Relaxed point defects in SnTi5Ag12S18 (C2221)

Each is one defect in a periodic cell, named by the atoms that it adds and removes. Nearby atoms may have rearranged, and its site needn't be the most stable one. Unless it was free, the lattice is the bulk crystal's, which may come from another functional.

Cl in place of one S atom (Ag24ClS35Sn2Ti10, charge +1), relaxed in r2SCAN+rVV10:
72
Lattice="-11.1439 0 0 -5.5719 9.7223 0 0 0 -12.6008" pbc="T T T"
Ti -6.381 0.06 -12.491
Ti -6.575 6.459 -12.519
Ti -12.219 3.4 -12.424
S -6.581 8.7 -11.552
S -6.506 2.223 -11.46
S -12.022 5.498 -11.394
S -10.409 2.204 -11.269
S -4.857 5.32 -11.231
S -10.365 8.567 -11.227
S -2.837 2.562 -11.063
S -8.385 5.825 -11.082
S -13.847 9.013 -11.068
Ag -8.423 3.445 -10.281
Ag -14.006 6.63 -10.265
Ag -2.849 0.188 -10.212
Ag -5.658 7.318 -9.731
Ag -5.635 0.761 -9.601
Ag -11.213 0.584 -9.521
Ag -11.261 3.993 -9.518
Ag -5.625 3.824 -9.347
Ag -11.17 7.107 -9.319
Ag -8.428 0.201 -8.665
Ag -8.332 6.55 -8.573
Ag -2.832 3.259 -8.512
S -8.354 2.55 -7.843
S -13.914 5.682 -7.791
S -8.54 8.932 -7.837
S -15.832 8.353 -7.738
S -4.832 1.993 -7.572
S -11.897 2.147 -7.606
S -10.362 5.283 -7.58
S -6.393 5.346 -7.487
S -12.128 8.592 -7.501
Sn -6.515 9.579 -6.52
Ti -6.604 3.249 -6.414
Ti -12.131 6.452 -6.347
Ti -10.435 9.613 -6.264
Ti -10.112 3.208 -6.219
Ti -4.486 6.341 -6.205
S -10.163 1.006 -5.22
S -4.706 4.242 -5.109
S -10.263 7.549 -5.117
S -6.384 1.149 -4.961
S -11.862 4.391 -4.987
S -6.308 7.571 -4.994
Cl -2.902 0.766 -4.788
S -8.322 3.898 -4.785
S -13.878 7.133 -4.786
Ag -8.302 6.297 -4.065
Ag -13.924 9.487 -3.902
Ag -2.738 3.349 -3.829
Ag -11.129 2.432 -3.451
Ag -11.08 9.057 -3.261
Ag -5.42 5.772 -3.249
Ag -5.653 9.129 -3.139
Ag -5.511 2.537 -3.032
Ag -11.11 5.814 -3.036
Ag -8.364 3.162 -2.292
Ag -13.865 6.483 -2.215
S -8.164 0.781 -1.576
S -8.364 7.079 -1.593
Ag -8.168 9.498 -1.643
S -11.903 1.392 -1.394
S -2.786 4.066 -1.407
S -6.319 4.44 -1.322
S -4.806 7.551 -1.293
S -11.845 7.721 -1.289
S -4.618 1.142 -1.16
S -10.304 4.357 -1.166
Sn -10.07 0.085 -0.102
Ti -10.12 6.444 -0.129
Ti -4.609 3.27 -0.025

Cl in place of one S atom (Ag24ClS35Sn2Ti10, charge -1), relaxed in r2SCAN+rVV10:
72
Lattice="-11.1439 0 0 -5.5719 9.7223 0 0 0 -12.6008" pbc="T T T"
Ti -6.409 0.024 -12.547
Ti -6.595 6.446 -12.545
Ti -12.199 3.345 -12.405
S -6.521 2.185 -11.496
S -6.58 8.648 -11.519
S -12.033 5.455 -11.388
S -4.86 5.291 -11.255
S -10.372 8.532 -11.271
S -10.436 2.129 -11.219
S -2.85 2.513 -11.074
S -8.388 5.801 -11.085
S -13.823 8.981 -11.064
Ag -8.421 3.429 -10.297
Ag -14.012 6.603 -10.251
Ag -2.859 0.155 -10.211
Ag -5.675 7.227 -9.68
Ag -5.672 0.711 -9.646
Ag -11.212 0.485 -9.464
Ag -11.27 4.023 -9.492
Ag -5.608 3.882 -9.316
Ag -11.192 7.151 -9.315
Ag -8.421 0.23 -8.652
Ag -8.345 6.607 -8.59
Ag -2.845 3.221 -8.487
S -8.336 2.592 -7.88
S -13.907 5.654 -7.807
S -8.621 8.976 -7.845
S -4.897 1.988 -7.658
S -11.836 2.207 -7.663
S -15.813 8.369 -7.723
S -10.334 5.37 -7.574
S -6.432 5.408 -7.468
S -12.164 8.617 -7.477
Ti -6.586 3.268 -6.364
Ti -12.151 6.479 -6.436
Sn -6.517 9.622 -6.441
Ti -10.098 3.173 -6.272
Ti -10.366 9.62 -6.28
Ti -4.546 6.447 -6.206
S -4.625 4.202 -5.255
S -10.06 1.105 -5.195
S -10.321 7.596 -5.07
S -6.414 1.19 -5.007
S -11.843 4.41 -5.036
S -6.25 7.534 -4.889
Cl -3.026 0.821 -4.753
S -8.303 3.968 -4.79
S -13.875 7.125 -4.79
Ag -8.356 6.347 -4.062
Ag -13.892 9.472 -3.946
Ag -2.732 3.477 -3.81
Ag -11.175 2.482 -3.459
Ag -5.494 5.612 -3.341
Ag -11.087 9.117 -3.223
Ag -5.516 2.588 -3.1
Ag -5.621 9.194 -3.146
Ag -11.14 5.701 -3.005
Ag -8.361 3.13 -2.338
Ag -13.919 6.428 -2.283
Ag -8.181 9.491 -1.701
S -8.182 0.743 -1.596
S -8.387 7.074 -1.576
S -11.907 1.372 -1.4
S -2.794 4.046 -1.374
S -6.318 4.423 -1.331
S -4.826 7.538 -1.311
S -11.872 7.651 -1.312
S -4.643 1.123 -1.21
S -10.274 4.301 -1.12
Sn -10.074 0.038 -0.085
Ti -10.152 6.418 -0.113
Ti -4.61 3.228 -0.013

Cl in place of one S atom (Ag24ClS35Sn2Ti10, atomic moments summing to 0.8 μB), relaxed in r2SCAN+rVV10:
72
Lattice="-11.1439 0 0 -5.5719 9.7223 0 0 0 -12.6008" pbc="T T T"
Ti -6.394 0.024 -12.547
Ti -6.597 6.449 -12.538
Ti -12.206 3.359 -12.412
S -6.532 2.194 -11.507
S -6.576 8.66 -11.533
S -12.03 5.461 -11.378
S -10.366 8.543 -11.26
S -10.422 2.147 -11.24
S -4.864 5.293 -11.248
S -2.845 2.525 -11.064
S -8.388 5.806 -11.081
S -13.83 8.987 -11.073
Ag -8.419 3.431 -10.296
Ag -14.02 6.612 -10.27
Ag -2.851 0.156 -10.209
Ag -5.652 0.744 -9.659
Ag -5.685 7.237 -9.69
Ag -11.203 0.515 -9.493
Ag -11.266 3.986 -9.498
Ag -5.617 3.868 -9.325
Ag -11.193 7.15 -9.319
Ag -8.416 0.223 -8.677
Ag -8.356 6.58 -8.587
Ag -2.844 3.246 -8.487
S -8.356 2.576 -7.87
S -13.92 5.682 -7.809
S -8.551 8.955 -7.826
S -15.836 8.386 -7.74
S -4.88 1.987 -7.646
S -11.876 2.172 -7.63
S -10.362 5.335 -7.586
S -6.43 5.391 -7.469
S -12.147 8.62 -7.487
Sn -6.512 9.607 -6.475
Ti -6.602 3.254 -6.396
Ti -12.152 6.486 -6.402
Ti -10.104 3.207 -6.256
Ti -10.378 9.628 -6.266
Ti -4.524 6.409 -6.214
S -10.144 1.061 -5.206
S -4.654 4.222 -5.219
S -10.31 7.588 -5.078
S -6.392 1.186 -4.983
S -11.856 4.417 -5.024
S -6.298 7.574 -4.944
Cl -2.931 0.807 -4.78
S -8.322 3.93 -4.787
S -13.89 7.141 -4.79
Ag -8.347 6.326 -4.074
Ag -13.911 9.499 -3.959
Ag -2.74 3.462 -3.811
Ag -11.164 2.482 -3.451
Ag -5.49 5.662 -3.335
Ag -11.075 9.115 -3.22
Ag -5.502 2.578 -3.068
Ag -5.641 9.156 -3.134
Ag -11.145 5.713 -2.997
Ag -8.354 3.138 -2.311
Ag -13.913 6.432 -2.273
S -8.177 0.746 -1.605
S -8.386 7.058 -1.585
Ag -8.162 9.473 -1.638
S -11.899 1.371 -1.4
S -2.79 4.042 -1.379
S -6.308 4.431 -1.336
S -4.819 7.527 -1.306
S -11.871 7.659 -1.311
S -4.623 1.118 -1.195
S -10.277 4.307 -1.121
Sn -10.069 0.045 -0.101
Ti -10.15 6.419 -0.114
Ti -4.615 3.234 -0.005
